Relaxed point defects in Ga4Se3S (P63mc)

Each is one defect in a periodic cell, named by the atoms that it adds and removes. Nearby atoms may have rearranged, and its site needn't be the most stable one. Unless it was free, the lattice is the bulk crystal's, which may come from another functional.

One S vacancy (Ga72S17Se54, charge -1, atomic moments summing to 0.6 μB), relaxed in r2SCAN+rVV10:
143
Lattice="11.136 0 0 5.568 9.6441 0 0 0 31.9065" pbc="T T T"
Ga 7.527 0.074 2.34
Ga 7.452 6.459 2.315
Ga 3.785 0.034 2.358
Ga 0.214 0.25 2.353
Ga 12.456 2.938 2.402
Ga 5.572 3.234 2.363
Ga 9.604 3.305 2.351
Ga 14.854 6.447 2.361
Ga 11.193 6.497 2.359
S 3.648 2.166 3.301
S 7.576 2.224 3.285
S 12.974 5.321 3.301
S 5.595 5.387 3.347
S 9.31 5.456 3.322
S 7.51 8.568 3.319
S 14.974 8.673 3.283
S 11.233 8.644 3.359
Se 0.03 0.029 6.48
Se 3.739 0.015 6.486
Se 7.454 0.019 6.485
Se 1.872 3.227 6.483
Se 5.594 3.227 6.482
Se 9.318 3.23 6.481
Se 3.735 6.449 6.484
Se 7.448 6.447 6.492
Se 11.161 6.449 6.488
Ga 3.733 2.157 7.65
Ga 7.455 2.161 7.651
Ga 11.162 2.159 7.672
Ga 5.589 5.371 7.652
Ga 9.306 5.373 7.655
Ga 13.014 5.372 7.651
Ga 7.448 8.592 7.654
Ga 11.164 8.591 7.657
Ga 14.879 8.593 7.651
Ga 3.733 2.158 10.081
Ga 7.452 2.161 10.082
Ga 11.16 2.159 10.099
Ga 5.59 5.373 10.081
Ga 9.304 5.373 10.084
Ga 13.014 5.371 10.081
Ga 7.447 8.589 10.084
Ga 11.16 8.589 10.085
Ga 14.877 8.589 10.082
Se 0.027 0.014 11.278
Se 3.736 0.017 11.271
Se 7.452 0.017 11.267
Se 1.884 3.233 11.276
Se 5.593 3.23 11.266
Se 9.304 3.235 11.278
Se 3.735 6.446 11.267
Se 7.448 6.445 11.269
Se 11.161 6.446 11.271
Se 1.822 1.046 14.617
Se 5.536 1.047 14.62
Se 9.248 1.046 14.616
Se 3.68 4.261 14.62
Se 7.392 4.261 14.62
Se 11.104 4.259 14.618
Se 5.535 7.479 14.618
Se 9.246 7.477 14.619
Se 12.961 7.477 14.618
Ga 5.535 3.189 15.798
Ga 9.247 3.186 15.797
Ga 12.959 3.187 15.797
Ga 7.388 6.404 15.796
Ga 11.103 6.403 15.794
Ga 14.816 6.404 15.797
Ga 9.245 9.62 15.797
Ga 12.96 9.619 15.797
Ga 16.67 9.619 15.798
Ga 5.534 3.188 18.233
Ga 9.246 3.185 18.232
Ga 12.956 3.186 18.233
Ga 7.387 6.404 18.232
Ga 11.102 6.402 18.23
Ga 14.815 6.404 18.232
Ga 9.243 9.618 18.232
Ga 12.959 9.619 18.232
Ga 16.67 9.618 18.233
S 1.821 1.045 19.246
S 5.533 1.045 19.243
S 9.247 1.045 19.246
S 3.677 4.26 19.243
S 7.391 4.26 19.243
S 11.101 4.26 19.243
S 5.534 7.477 19.246
S 9.246 7.475 19.242
S 12.959 7.476 19.242
Se 5.548 3.195 22.547
Se 14.827 6.414 22.547
Se 12.973 9.627 22.549
Se 16.683 9.626 22.55
Se 9.26 3.196 22.552
Se 12.971 3.196 22.553
Se 7.404 6.412 22.551
Se 11.116 6.413 22.553
Se 9.261 9.627 22.553
Ga 1.836 1.053 23.74
Ga 5.552 1.055 23.739
Ga 9.261 1.054 23.74
Ga 3.695 4.272 23.734
Ga 7.403 4.269 23.736
Ga 11.116 4.271 23.74
Ga 5.548 7.484 23.737
Ga 9.261 7.485 23.741
Ga 12.975 7.486 23.739
Ga 1.834 1.053 26.17
Ga 5.549 1.053 26.169
Ga 9.258 1.053 26.17
Ga 3.691 4.268 26.164
Ga 7.398 4.266 26.165
Ga 11.115 4.266 26.17
Ga 5.544 7.479 26.167
Ga 9.258 7.483 26.172
Ga 12.972 7.484 26.17
Se 5.542 3.195 27.341
Se 9.252 3.198 27.337
Se 12.974 3.196 27.34
Se 7.4 6.408 27.339
Se 11.115 6.409 27.34
Se 14.824 6.407 27.341
Se 9.258 9.627 27.341
Se 12.971 9.626 27.343
Se 16.681 9.62 27.337
Se 11.129 2.147 30.501
Se 7.432 2.179 30.647
Se 5.579 5.377 30.639
Se 9.312 5.402 30.627
Se 7.47 8.594 30.624
Se 11.181 8.61 30.623
Se 14.873 8.577 30.641
Se 3.698 2.174 30.697
Se 13.001 5.345 30.696
Ga 3.758 0.01 31.83
Ga 7.463 0.032 31.817
Ga 0.037 0.057 31.791
Ga 5.578 3.241 31.838
Ga 9.344 3.234 31.791
Ga 3.727 6.445 31.837
Ga 7.445 6.453 31.797
Ga 11.158 6.482 31.832
Ga 12.908 3.177 31.882

One interstitial Ga atom (Ga73S18Se54, charge +1), relaxed in r2SCAN+rVV10:
145
Lattice="11.136 0 0 5.568 9.6441 0 0 0 31.9065" pbc="T T T"
Ga 7.434 0.006 2.231
Ga 5.633 3.254 2.206
Ga 9.233 3.252 2.207
Ga 13.001 3.267 2.173
Ga 3.72 6.435 2.232
Ga 7.433 6.375 2.207
Ga 11.144 6.437 2.237
Ga 9.326 9.628 2.172
Ga 16.673 9.628 2.166
S 3.72 2.148 3.197
S 11.136 2.151 3.184
S 7.429 8.569 3.183
S 7.432 2.152 3.26
S 5.58 5.364 3.261
S 9.288 5.364 3.268
S 13.002 5.362 3.26
S 11.144 8.581 3.258
S 14.859 8.58 3.256
Ga 1.863 1.082 4.903
Se 7.44 0.007 6.608
Se 5.58 3.223 6.596
Se 9.294 3.225 6.6
Se 3.726 6.444 6.606
Se 7.437 6.439 6.599
Se 11.154 6.442 6.602
Se 13.008 3.262 6.699
Se 9.325 9.64 6.691
Se 16.696 9.642 6.682
Ga 3.763 2.174 7.847
Ga 7.435 2.155 7.793
Ga 11.112 2.174 7.846
Ga 5.581 5.363 7.793
Ga 9.296 5.368 7.791
Ga 13.01 5.45 7.845
Ga 7.439 8.539 7.843
Ga 11.22 8.546 7.843
Ga 14.793 8.543 7.846
Ga 7.438 2.149 10.226
Ga 5.578 5.371 10.226
Ga 9.303 5.372 10.224
Ga 3.736 2.158 10.266
Ga 11.14 2.156 10.266
Ga 13.01 5.383 10.27
Ga 7.436 8.573 10.263
Ga 11.166 8.579 10.269
Ga 14.85 8.575 10.273
Se 0.013 0.009 11.415
Se 3.729 0.008 11.412
Se 7.441 0.023 11.435
Se 1.87 3.229 11.412
Se 5.597 3.234 11.409
Se 9.283 3.236 11.407
Se 3.737 6.436 11.435
Se 7.443 6.426 11.404
Se 11.149 6.439 11.43
Se 1.837 1.055 14.641
Se 5.55 1.056 14.644
Se 9.263 1.055 14.642
Se 3.694 4.269 14.645
Se 7.407 4.269 14.646
Se 11.118 4.268 14.645
Se 5.55 7.486 14.645
Se 9.261 7.485 14.646
Se 12.976 7.485 14.64
Ga 5.55 3.197 15.823
Ga 9.261 3.195 15.823
Ga 12.973 3.196 15.821
Ga 7.404 6.411 15.823
Ga 11.119 6.412 15.819
Ga 14.829 6.412 15.819
Ga 9.261 9.628 15.821
Ga 12.974 9.627 15.818
Ga 16.685 9.628 15.821
Ga 5.551 3.199 18.257
Ga 9.262 3.199 18.256
Ga 12.974 3.199 18.255
Ga 7.407 6.414 18.257
Ga 11.119 6.414 18.253
Ga 14.83 6.413 18.253
Ga 9.263 9.627 18.255
Ga 12.974 9.627 18.252
Ga 16.687 9.628 18.254
S 1.84 1.056 19.26
S 5.552 1.056 19.26
S 9.262 1.055 19.26
S 3.694 4.271 19.261
S 7.407 4.271 19.263
S 11.118 4.272 19.26
S 5.55 7.486 19.261
S 9.264 7.485 19.262
S 12.976 7.486 19.259
Se 5.563 3.21 22.502
Se 9.278 3.211 22.502
Se 12.987 3.21 22.501
Se 7.421 6.426 22.502
Se 11.132 6.425 22.498
Se 14.843 6.425 22.5
Se 9.275 9.639 22.5
Se 12.988 9.638 22.501
Se 16.7 9.64 22.501
Ga 1.853 1.068 23.676
Ga 5.564 1.067 23.674
Ga 9.277 1.067 23.675
Ga 3.707 4.283 23.674
Ga 7.422 4.283 23.674
Ga 11.134 4.286 23.675
Ga 5.564 7.498 23.674
Ga 9.279 7.498 23.675
Ga 12.987 7.496 23.674
Ga 1.852 1.066 26.104
Ga 5.564 1.066 26.102
Ga 9.274 1.066 26.103
Ga 3.708 4.282 26.102
Ga 7.418 4.281 26.102
Ga 11.131 4.281 26.103
Ga 5.562 7.495 26.103
Ga 9.275 7.495 26.103
Ga 12.987 7.496 26.103
Se 5.562 3.207 27.283
Se 9.272 3.207 27.282
Se 12.987 3.209 27.283
Se 7.417 6.422 27.282
Se 11.13 6.422 27.282
Se 14.842 6.423 27.283
Se 9.275 9.638 27.283
Se 12.985 9.637 27.283
Se 16.697 9.637 27.283
Se 7.434 2.139 30.513
Se 3.731 2.156 30.513
Se 11.139 2.16 30.514
Se 5.569 5.371 30.512
Se 9.298 5.368 30.518
Se 12.999 5.377 30.523
Se 7.436 8.569 30.519
Se 11.157 8.573 30.52
Se 14.851 8.574 30.515
Ga 0.005 0.009 31.651
Ga 3.731 0.007 31.656
Ga 7.437 0.006 31.7
Ga 1.87 3.229 31.657
Ga 5.59 3.23 31.677
Ga 9.278 3.227 31.679
Ga 3.723 6.438 31.7
Ga 7.434 6.423 31.68
Ga 11.146 6.438 31.706

One interstitial Ga atom (Ga73S18Se54, charge -1), relaxed in r2SCAN+rVV10:
145
Lattice="11.136 0 0 5.568 9.6441 0 0 0 31.9065" pbc="T T T"
Ga 1.871 3.204 2.28
Ga 5.58 3.2 2.279
Ga 9.295 3.202 2.276
Ga 3.727 6.413 2.276
Ga 7.436 6.412 2.275
Ga 11.152 6.412 2.281
Ga 5.582 9.628 2.276
Ga 9.295 9.628 2.281
Ga 13.007 9.628 2.279
S 3.724 2.134 3.282
S 7.44 2.135 3.276
S 11.149 2.134 3.277
S 5.582 5.349 3.28
S 9.292 5.35 3.28
S 13.008 5.351 3.284
S 7.436 8.561 3.278
S 11.15 8.561 3.28
S 14.863 8.561 3.277
Se 5.568 3.186 6.426
Se 9.258 3.201 6.443
Se 12.953 3.189 6.426
Se 3.699 6.403 6.44
Se 7.412 6.375 6.45
Se 11.123 6.39 6.44
Se 9.264 9.577 6.431
Se 12.99 9.612 6.432
Se 16.675 9.6 6.404
Ga 3.689 2.102 7.525
Ga 7.418 2.105 7.612
Ga 11.098 2.088 7.601
Ga 5.543 5.323 7.617
Ga 9.275 5.332 7.649
Ga 12.98 5.329 7.619
Ga 7.379 8.527 7.6
Ga 11.14 8.531 7.609
Ga 14.836 8.544 7.634
Ga 3.69 2.139 9.932
Ga 7.443 2.128 10.042
Ga 11.079 2.138 10.027
Ga 5.55 5.395 10.05
Ga 12.982 5.411 10.046
Ga 7.367 8.546 10.027
Ga 11.168 8.545 10.034
Ga 9.269 5.363 10.081
Ga 14.846 8.599 10.07
Se 5.54 3.205 11.17
Se 12.982 3.214 11.169
Se 9.264 9.631 11.151
Se 7.408 0.004 11.252
Se 11.139 0.015 11.26
Se 9.262 3.211 11.258
Se 7.405 6.43 11.262
Se 11.129 6.431 11.271
Se 14.841 6.444 11.253
Ga 3.683 2.109 13.118
Se 9.294 1.098 14.668
Se 7.419 4.283 14.709
Se 11.142 4.285 14.736
Se 5.587 7.515 14.672
Se 9.28 7.501 14.733
Se 12.999 7.51 14.694
Se 1.811 1.04 14.84
Se 5.618 1.037 14.792
Se 3.71 4.342 14.776
Ga 5.59 3.23 15.941
Ga 9.267 3.208 15.905
Ga 7.401 6.426 15.898
Ga 11.158 6.442 15.901
Ga 12.983 3.238 15.952
Ga 14.878 6.575 15.966
Ga 9.295 9.619 15.952
Ga 13.151 9.602 15.97
Ga 16.532 9.562 15.985
Ga 9.285 3.232 18.348
Ga 7.422 6.454 18.341
Ga 11.153 6.452 18.343
Ga 3.742 0.02 18.378
Ga 7.502 0 18.377
Ga 11.107 0.008 18.4
Ga 5.574 3.243 18.363
Ga 1.883 3.253 18.377
Ga 14.871 6.536 18.375
S 7.429 4.308 19.346
S 1.891 1.1 19.359
S 5.597 1.085 19.361
S 9.288 1.117 19.41
S 3.727 4.339 19.365
S 11.148 4.312 19.354
S 5.608 7.514 19.413
S 9.297 7.505 19.353
S 12.97 7.508 19.408
Se 3.71 0.002 22.519
Se 7.424 0.007 22.53
Se 11.136 0.008 22.528
Se 5.568 3.221 22.522
Se 9.277 3.222 22.527
Se 12.988 3.221 22.519
Se 7.423 6.433 22.526
Se 11.132 6.433 22.522
Se 14.848 6.436 22.529
Ga 1.859 1.079 23.698
Ga 5.564 1.077 23.695
Ga 9.282 1.081 23.702
Ga 3.71 4.29 23.694
Ga 7.424 4.293 23.703
Ga 11.134 4.292 23.701
Ga 5.571 7.509 23.701
Ga 9.279 7.504 23.701
Ga 12.988 7.505 23.697
Ga 1.854 1.074 26.126
Ga 5.563 1.072 26.122
Ga 9.276 1.073 26.129
Ga 3.707 4.288 26.122
Ga 7.42 4.288 26.129
Ga 11.133 4.289 26.128
Ga 5.564 7.503 26.128
Ga 9.277 7.502 26.128
Ga 12.987 7.501 26.123
Se 3.709 0.002 27.306
Se 11.132 0.002 27.306
Se 5.56 3.214 27.302
Se 9.275 3.215 27.307
Se 12.989 3.216 27.306
Se 7.418 6.431 27.307
Se 11.133 6.431 27.308
Se 14.842 6.429 27.303
Se 12.985 9.643 27.302
Se 3.729 2.166 30.581
Se 7.439 2.167 30.577
Se 11.154 2.167 30.582
Se 5.585 5.38 30.577
Se 9.297 5.381 30.582
Se 13.009 5.382 30.583
Se 7.442 8.599 30.581
Se 11.153 8.597 30.581
Se 14.863 8.598 30.579
Ga 0.017 0.023 31.756
Ga 3.731 0.025 31.759
Ga 7.441 0.026 31.757
Ga 1.876 3.24 31.758
Ga 5.585 3.239 31.757
Ga 9.296 3.238 31.756
Ga 3.732 6.455 31.755
Ga 7.44 6.455 31.755
Ga 11.153 6.456 31.758

One interstitial Se atom (Ga72S18Se55, charge -2), relaxed in r2SCAN+rVV10:
145
Lattice="11.136 0 0 5.568 9.6441 0 0 0 31.9065" pbc="T T T"
Ga 0.03 0.025 2.186
Ga 3.735 0.026 2.185
Ga 7.447 0.025 2.183
Ga 1.882 3.238 2.184
Ga 5.592 3.241 2.183
Ga 9.306 3.24 2.181
Ga 3.738 6.452 2.185
Ga 7.45 6.456 2.183
Ga 11.16 6.454 2.18
S 3.737 2.168 3.176
S 7.449 2.169 3.171
S 11.162 2.169 3.173
S 5.595 5.384 3.174
S 9.305 5.383 3.169
S 13.014 5.382 3.171
S 7.451 8.597 3.177
S 11.158 8.596 3.173
S 14.872 8.597 3.165
Se 3.699 0.01 6.25
Se 1.854 3.206 6.249
Se 9.269 3.24 6.205
Se 7.436 6.417 6.203
Se 11.106 6.418 6.206
Se 14.836 6.434 6.191
Se 12.988 9.641 6.189
Se 16.682 9.638 6.185
Se 5.544 3.207 6.257
Ga 7.437 2.13 7.389
Ga 11.102 2.128 7.386
Ga 5.56 5.386 7.389
Ga 9.268 5.357 7.434
Ga 12.976 5.378 7.39
Ga 7.388 8.558 7.386
Ga 11.143 8.558 7.39
Ga 14.835 8.57 7.395
Ga 3.696 2.138 7.474
Ga 7.431 2.166 9.802
Ga 11.102 2.162 9.8
Ga 5.584 5.365 9.801
Ga 12.957 5.365 9.806
Ga 7.418 8.545 9.801
Ga 11.118 8.552 9.807
Ga 14.835 8.573 9.825
Ga 3.694 2.14 9.911
Ga 9.27 5.36 9.871
Se 7.407 0.007 10.981
Se 11.132 0.005 10.976
Se 5.592 3.238 10.987
Se 9.269 3.207 11.018
Se 12.937 3.242 10.988
Se 7.405 6.434 11.021
Se 11.131 6.435 11.032
Se 14.838 6.424 10.981
Se 9.268 9.598 10.991
Se 3.722 2.147 13.098
Se 1.842 1.047 14.935
Se 7.415 4.264 14.946
Se 5.612 1.024 14.969
Se 9.285 1.03 15.014
Se 3.705 4.336 14.976
Se 11.131 4.262 14.952
Se 5.55 7.51 15.009
Se 9.268 7.485 14.956
Se 13.004 7.496 14.99
Ga 3.71 -0.001 16.107
Ga 1.867 3.19 16.105
Ga 5.545 3.187 16.102
Ga 9.268 3.184 16.121
Ga 7.401 6.41 16.119
Ga 11.145 6.417 16.11
Ga 0.019 -0.001 16.22
Ga 14.85 6.434 16.223
Ga 12.999 9.627 16.223
Ga 1.857 3.192 18.534
Ga 5.553 3.193 18.532
Ga 11.141 6.419 18.548
Ga 9.272 9.637 18.535
Ga 9.273 3.18 18.556
Ga 7.403 6.42 18.554
Ga 14.842 6.473 18.633
Ga 13.031 9.595 18.634
Ga 16.652 9.598 18.632
S 11.129 4.27 19.55
S 9.274 7.484 19.549
S 1.861 1.062 19.579
S 5.552 1.06 19.576
S 3.705 4.262 19.573
S 7.416 4.269 19.552
S 9.272 1.099 19.682
S 5.604 7.459 19.685
S 12.942 7.457 19.68
Se 0.002 0 22.636
Se 5.567 3.213 22.625
Se 9.278 3.214 22.631
Se 12.986 3.215 22.626
Se 3.709 6.425 22.636
Se 7.423 6.427 22.631
Se 11.131 6.426 22.632
Se 9.278 9.637 22.627
Se 12.987 9.643 22.637
Ga 1.86 1.074 23.789
Ga 5.561 1.073 23.788
Ga 9.28 1.072 23.791
Ga 3.71 4.279 23.787
Ga 7.423 4.285 23.793
Ga 11.133 4.285 23.795
Ga 5.569 7.5 23.791
Ga 9.278 7.497 23.797
Ga 12.988 7.498 23.791
Ga 1.852 1.068 26.206
Ga 5.564 1.069 26.205
Ga 9.277 1.072 26.208
Ga 3.708 4.282 26.204
Ga 7.421 4.282 26.21
Ga 11.132 4.281 26.212
Ga 5.569 7.497 26.208
Ga 9.275 7.498 26.213
Ga 12.985 7.496 26.207
Se 1.853 3.209 27.384
Se 5.562 3.21 27.382
Se 9.275 3.211 27.39
Se 7.419 6.423 27.389
Se 11.13 6.423 27.388
Se 14.844 6.425 27.379
Se 9.276 9.642 27.384
Se 12.988 9.64 27.38
Se 16.698 9.64 27.382
Se 3.738 2.168 30.494
Se 7.45 2.167 30.493
Se 11.164 2.167 30.495
Se 5.593 5.384 30.496
Se 9.307 5.382 30.502
Se 13.021 5.383 30.497
Se 7.45 8.6 30.497
Se 11.164 8.601 30.495
Se 14.876 8.599 30.495
Ga 0.027 0.027 31.672
Ga 3.739 0.027 31.67
Ga 7.453 0.026 31.669
Ga 1.884 3.239 31.669
Ga 5.595 3.24 31.667
Ga 9.307 3.236 31.668
Ga 3.74 6.458 31.671
Ga 7.449 6.457 31.669
Ga 11.165 6.458 31.668

One interstitial Se atom (Ga72S18Se55, charge -1, atomic moments summing to 0.7 μB), relaxed in r2SCAN+rVV10:
145
Lattice="11.136 0 0 5.568 9.6441 0 0 0 31.9065" pbc="T T T"
Ga 0.029 0.028 2.181
Ga 3.739 0.029 2.181
Ga 7.448 0.027 2.178
Ga 1.885 3.242 2.181
Ga 5.594 3.243 2.18
Ga 9.307 3.243 2.178
Ga 3.738 6.455 2.18
Ga 7.451 6.459 2.18
Ga 11.165 6.459 2.177
S 3.739 2.17 3.18
S 7.45 2.17 3.174
S 11.163 2.172 3.175
S 5.595 5.386 3.176
S 9.309 5.387 3.171
S 13.016 5.385 3.178
S 7.451 8.601 3.179
S 11.16 8.599 3.178
S 14.874 8.599 3.17
Se 9.277 3.241 6.211
Se 7.44 6.422 6.211
Se 14.826 6.437 6.228
Se 12.982 9.633 6.226
Se 16.674 9.633 6.211
Se 3.702 0.004 6.265
Se 5.561 3.216 6.262
Se 12.985 3.213 6.265
Se 11.118 6.424 6.253
Ga 3.705 2.145 7.449
Ga 7.446 2.133 7.389
Ga 11.101 2.127 7.392
Ga 5.565 5.391 7.388
Ga 9.267 5.356 7.442
Ga 12.981 5.365 7.427
Ga 7.388 8.558 7.391
Ga 11.133 8.568 7.425
Ga 14.831 8.571 7.428
Ga 11.097 2.146 9.809
Ga 7.466 2.155 9.801
Ga 5.593 5.4 9.8
Ga 7.4 8.545 9.808
Ga 11.144 8.564 9.847
Ga 3.718 2.151 9.873
Ga 9.274 5.361 9.878
Ga 12.983 5.376 9.85
Ga 14.831 8.571 9.861
Se 5.626 3.257 10.936
Se 7.416 0.022 11.027
Se 11.132 0.004 11.004
Se 9.283 3.211 11.038
Se 12.948 3.218 10.987
Se 3.72 6.424 11.026
Se 7.417 6.442 11.04
Se 9.256 9.61 10.982
Se 11.137 6.437 11.05
Se 3.742 2.154 13.108
Se 7.41 4.264 14.931
Se 11.13 4.263 14.925
Se 9.269 7.484 14.926
Se 1.782 1.014 14.975
Se 5.609 1.033 14.991
Se 9.274 1.031 14.969
Se 3.711 4.331 15
Se 5.542 7.498 14.967
Se 13 7.493 14.962
Ga 1.848 3.181 16.095
Ga 5.565 3.199 16.131
Ga 9.269 3.184 16.099
Ga 7.402 6.414 16.098
Ga 11.136 6.414 16.093
Ga 9.259 9.631 16.095
Ga 14.849 6.463 16.201
Ga 13.028 9.612 16.196
Ga 16.662 9.609 16.21
Ga 1.843 3.183 18.525
Ga 9.267 3.182 18.538
Ga 7.402 6.412 18.537
Ga 11.129 6.41 18.531
Ga 9.26 9.626 18.525
Ga 5.558 3.194 18.55
Ga 14.833 6.445 18.615
Ga 13.009 9.603 18.611
Ga 16.645 9.595 18.62
S 7.42 4.269 19.548
S 11.123 4.265 19.535
S 9.268 7.478 19.533
S 1.847 1.051 19.557
S 5.543 1.051 19.556
S 9.257 1.086 19.639
S 3.694 4.254 19.555
S 5.583 7.452 19.64
S 12.947 7.462 19.628
Se 5.567 3.212 22.626
Se 9.279 3.216 22.635
Se 12.988 3.213 22.626
Se 7.426 6.425 22.636
Se 11.13 6.424 22.634
Se 14.844 6.426 22.636
Se 5.568 9.642 22.635
Se 9.278 9.639 22.626
Se 12.988 9.64 22.637
Ga 1.859 1.072 23.793
Ga 5.562 1.071 23.793
Ga 9.279 1.071 23.796
Ga 3.71 4.28 23.793
Ga 7.422 4.284 23.799
Ga 11.136 4.284 23.801
Ga 5.569 7.498 23.796
Ga 9.28 7.501 23.802
Ga 12.987 7.497 23.799
Ga 1.852 1.068 26.212
Ga 5.564 1.069 26.212
Ga 9.277 1.071 26.214
Ga 3.708 4.282 26.212
Ga 7.42 4.283 26.217
Ga 11.133 4.282 26.218
Ga 5.567 7.497 26.214
Ga 9.276 7.498 26.219
Ga 12.986 7.496 26.216
Se 1.853 3.208 27.385
Se 5.562 3.21 27.384
Se 9.275 3.21 27.388
Se 3.708 6.424 27.382
Se 7.419 6.424 27.388
Se 11.13 6.423 27.389
Se 9.275 9.642 27.385
Se 12.988 9.64 27.382
Se 16.699 9.64 27.383
Se 3.739 2.17 30.494
Se 7.452 2.17 30.49
Se 11.165 2.169 30.491
Se 5.596 5.386 30.493
Se 9.308 5.385 30.495
Se 13.021 5.385 30.493
Se 7.451 8.601 30.493
Se 11.165 8.601 30.492
Se 14.877 8.6 30.492
Ga 0.028 0.029 31.663
Ga 3.741 0.027 31.663
Ga 7.454 0.029 31.661
Ga 1.884 3.242 31.663
Ga 5.598 3.243 31.661
Ga 9.309 3.24 31.66
Ga 3.74 6.459 31.662
Ga 7.453 6.459 31.663
Ga 11.166 6.459 31.661

One interstitial S atom (Ga72S19Se54, charge -2), relaxed in r2SCAN+rVV10:
145
Lattice="11.136 0 0 5.568 9.6441 0 0 0 31.9065" pbc="T T T"
Ga 0.004 0.005 2.332
Ga 3.727 0.008 2.331
Ga 7.433 0.005 2.309
Ga 1.868 3.228 2.329
Ga 5.579 3.224 2.329
Ga 9.288 3.224 2.331
Ga 3.718 6.437 2.31
Ga 7.434 6.436 2.332
Ga 11.151 6.439 2.312
S 7.434 2.143 3.312
S 3.723 2.153 3.318
S 11.148 2.152 3.315
S 5.571 5.37 3.313
S 9.298 5.371 3.316
S 13.002 5.373 3.312
S 7.435 8.582 3.317
S 11.153 8.577 3.31
S 14.85 8.576 3.312
Se 9.237 3.237 6.447
Se 7.427 6.353 6.433
Se 9.335 9.609 6.443
Se 5.603 3.226 6.457
Se 12.992 3.269 6.457
Se 16.667 9.613 6.451
Se 7.43 0.014 6.615
Se 3.729 6.422 6.61
Se 11.138 6.424 6.609
Ga 3.71 2.134 7.711
Ga 7.424 2.207 7.725
Ga 11.117 2.156 7.711
Ga 5.623 5.315 7.72
Ga 9.238 5.325 7.717
Ga 13.001 5.311 7.738
Ga 7.439 8.517 7.693
Ga 11.101 8.597 7.735
Ga 14.896 8.595 7.732
S 1.852 1.053 8.934
Ga 3.739 2.164 10.187
Ga 7.433 2.213 10.195
Ga 11.115 2.178 10.18
Ga 5.634 5.337 10.191
Ga 9.237 5.337 10.187
Ga 13.004 5.323 10.16
Ga 7.444 8.553 10.165
Ga 11.11 8.608 10.157
Ga 14.903 8.605 10.155
Se 7.441 0.013 11.289
Se 3.73 6.439 11.288
Se 11.141 6.438 11.287
Se 13.001 3.28 11.436
Se 9.341 9.624 11.436
Se 16.672 9.631 11.43
Se 5.62 3.251 11.46
Se 9.251 3.251 11.463
Se 7.438 6.401 11.456
Se 1.847 1.065 14.624
Se 5.563 1.066 14.627
Se 9.267 1.064 14.623
Se 3.705 4.281 14.627
Se 7.414 4.277 14.616
Se 11.127 4.283 14.624
Se 5.556 7.493 14.625
Se 9.274 7.492 14.625
Se 12.983 7.494 14.614
Ga 5.564 3.21 15.793
Ga 9.266 3.21 15.787
Ga 12.982 3.209 15.786
Ga 7.414 6.415 15.786
Ga 11.13 6.424 15.788
Ga 14.835 6.423 15.788
Ga 9.273 9.635 15.785
Ga 12.983 9.633 15.788
Ga 16.691 9.636 15.783
Ga 5.56 3.208 18.225
Ga 9.27 3.21 18.221
Ga 12.983 3.209 18.219
Ga 7.416 6.42 18.22
Ga 11.129 6.424 18.222
Ga 14.837 6.423 18.221
Ga 9.272 9.635 18.219
Ga 12.983 9.635 18.222
Ga 16.694 9.636 18.217
S 1.848 1.064 19.247
S 9.271 1.064 19.249
S 5.559 7.494 19.249
S 5.559 1.062 19.252
S 3.702 4.281 19.253
S 7.415 4.28 19.257
S 11.129 4.282 19.25
S 9.273 7.495 19.251
S 12.984 7.495 19.253
Se 1.854 3.211 22.501
Se 5.566 3.212 22.503
Se 9.279 3.212 22.504
Se 3.71 6.426 22.502
Se 7.422 6.428 22.503
Se 11.133 6.426 22.5
Se 5.567 9.642 22.502
Se 9.277 9.642 22.501
Se 12.99 9.642 22.503
Ga 1.855 1.07 23.684
Ga 5.566 1.069 23.683
Ga 9.28 1.069 23.684
Ga 3.71 4.284 23.683
Ga 7.423 4.285 23.683
Ga 11.136 4.286 23.682
Ga 5.567 7.5 23.684
Ga 9.281 7.5 23.682
Ga 12.99 7.498 23.681
Ga 1.852 1.068 26.116
Ga 5.566 1.067 26.114
Ga 9.276 1.067 26.116
Ga 3.708 4.284 26.114
Ga 7.42 4.283 26.115
Ga 11.133 4.283 26.115
Ga 5.564 7.497 26.116
Ga 9.277 7.497 26.114
Ga 12.988 7.497 26.113
Se 5.562 3.21 27.296
Se 9.275 3.21 27.297
Se 12.988 3.21 27.296
Se 7.419 6.425 27.297
Se 11.131 6.425 27.297
Se 14.843 6.425 27.298
Se 9.276 9.639 27.296
Se 12.987 9.638 27.298
Se 16.699 9.639 27.298
Se 3.723 2.153 30.611
Se 7.437 2.158 30.601
Se 11.147 2.152 30.611
Se 5.584 5.368 30.602
Se 9.291 5.367 30.604
Se 13.003 5.365 30.595
Se 7.434 8.583 30.613
Se 11.146 8.585 30.595
Se 14.862 8.584 30.593
Ga 0.008 0.009 31.801
Ga 3.728 0.009 31.8
Ga 7.438 0.012 31.782
Ga 1.868 3.229 31.798
Ga 5.583 3.227 31.798
Ga 9.293 3.227 31.801
Ga 3.724 6.441 31.783
Ga 7.439 6.438 31.801
Ga 11.151 6.442 31.785
